Relaxed surfaces of MgCu4In (F-43m)

Miller indices refer to the conventional cell with roughly a = 7.0 Å. A slab's termination, or an adsorbate's site, needn't be the most stable one. Unless it was free, the lattice is the bulk crystal's, which may come from another functional.

A (100) slab (24 Cu, 6 In and 6 Mg atoms), relaxed in RPBE:
36
Lattice="7.1676 0 0 0 7.1676 0 0 0 25.0914" pbc="T T F"
Mg 0 0 7.556
Cu 4.576 0.73 8.182
Cu 6.439 2.594 8.18
Cu 0.728 4.574 8.18
Cu 2.591 6.438 8.182
In 2.056 2.048 8.507
In 5.112 5.12 8.507
Cu 4.495 2.681 9.808
Cu 2.673 4.487 9.808
Cu 6.272 0.913 9.995
Cu 0.895 6.255 9.995
Mg 3.584 0 10.74
Mg 0 3.584 10.737
Cu 2.699 2.667 11.606
Cu 4.468 4.5 11.606
Cu 0.926 0.889 11.69
Cu 6.242 6.279 11.69
In 5.346 1.792 12.546
In 1.822 5.376 12.546
Cu 0.926 2.695 13.401
Cu 6.242 4.472 13.401
Cu 2.699 0.917 13.485
Cu 4.468 6.251 13.485
Mg 0 0 14.354
Mg 3.584 3.584 14.352
Cu 6.272 2.671 15.097
Cu 0.895 4.497 15.097
Cu 4.495 0.903 15.284
Cu 2.673 6.265 15.284
In 2.056 1.536 16.585
In 5.112 5.631 16.585
Cu 6.439 0.99 16.912
Cu 4.576 2.854 16.909
Cu 2.591 4.314 16.909
Cu 0.728 6.178 16.912
Mg 0 3.584 17.536

A (100) slab with H added as an adsorbate (24 Cu, 1 H, 6 In and 6 Mg atoms), relaxed in RPBE with the first 25 atoms held:
37
Lattice="7.1676 0 0 0 7.1676 0 0 0 25.0914" pbc="T T F"
Mg 0 0 6.306
Cu 4.576 0.73 6.932
Cu 6.439 2.594 6.93
Cu 0.728 4.574 6.93
Cu 2.591 6.438 6.932
In 2.056 2.048 7.257
In 5.112 5.12 7.257
Cu 4.495 2.681 8.558
Cu 2.673 4.487 8.558
Cu 6.272 0.913 8.745
Cu 0.895 6.255 8.745
Mg 3.584 0 9.49
Mg 0 3.584 9.487
Cu 0.926 0.889 10.44
Cu 2.699 2.667 10.356
Cu 4.468 4.5 10.356
Cu 6.242 6.279 10.44
In 5.346 1.792 11.296
In 1.822 5.376 11.296
Cu 2.699 0.917 12.235
Cu 0.926 2.695 12.151
Cu 6.242 4.472 12.151
Cu 4.468 6.251 12.235
Mg 0 0 13.104
Mg 3.584 3.584 13.102
Cu 6.33 2.61 13.891
Cu 0.838 4.558 13.891
Cu 4.542 0.871 14.041
Cu 2.626 6.296 14.041
In 2.018 1.637 15.08
In 5.151 5.53 15.079
Cu 4.575 2.84 15.638
Cu 2.594 4.328 15.638
Cu 6.418 0.966 15.786
Cu 0.751 6.201 15.786
Mg 0.001 3.584 16.32
H 0.001 0 16.915

A (100) slab with H added as an adsorbate (24 Cu, 1 H, 6 In and 6 Mg atoms), relaxed in RPBE with the first 25 atoms held:
37
Lattice="7.1676 0 0 0 7.1676 0 0 0 25.0914" pbc="T T F"
Mg 0 0 6.306
Cu 4.576 0.73 6.932
Cu 6.439 2.594 6.93
Cu 0.728 4.574 6.93
Cu 2.591 6.438 6.932
In 2.056 2.048 7.257
In 5.112 5.12 7.257
Cu 4.495 2.681 8.558
Cu 2.673 4.487 8.558
Cu 6.272 0.913 8.745
Cu 0.895 6.255 8.745
Mg 3.584 0 9.49
Mg 0 3.584 9.487
Cu 0.926 0.889 10.44
Cu 2.699 2.667 10.356
Cu 4.468 4.5 10.356
Cu 6.242 6.279 10.44
In 5.346 1.792 11.296
In 1.822 5.376 11.296
Cu 2.699 0.917 12.235
Cu 0.926 2.695 12.151
Cu 6.242 4.472 12.151
Cu 4.468 6.251 12.235
Mg 0 0 13.104
Mg 3.584 3.584 13.102
Cu 0.91 4.515 13.814
Cu 6.294 2.691 13.871
Cu 4.509 0.91 14.013
Cu 2.671 6.265 14.016
In 2.024 1.57 15.202
In 5.139 5.603 15.197
Cu 6.455 0.973 15.642
Cu 4.557 2.865 15.641
Cu 2.564 4.342 15.774
Cu 0.759 6.149 15.776
Mg 7.16 3.578 16.32
H 1.378 4.966 16.906
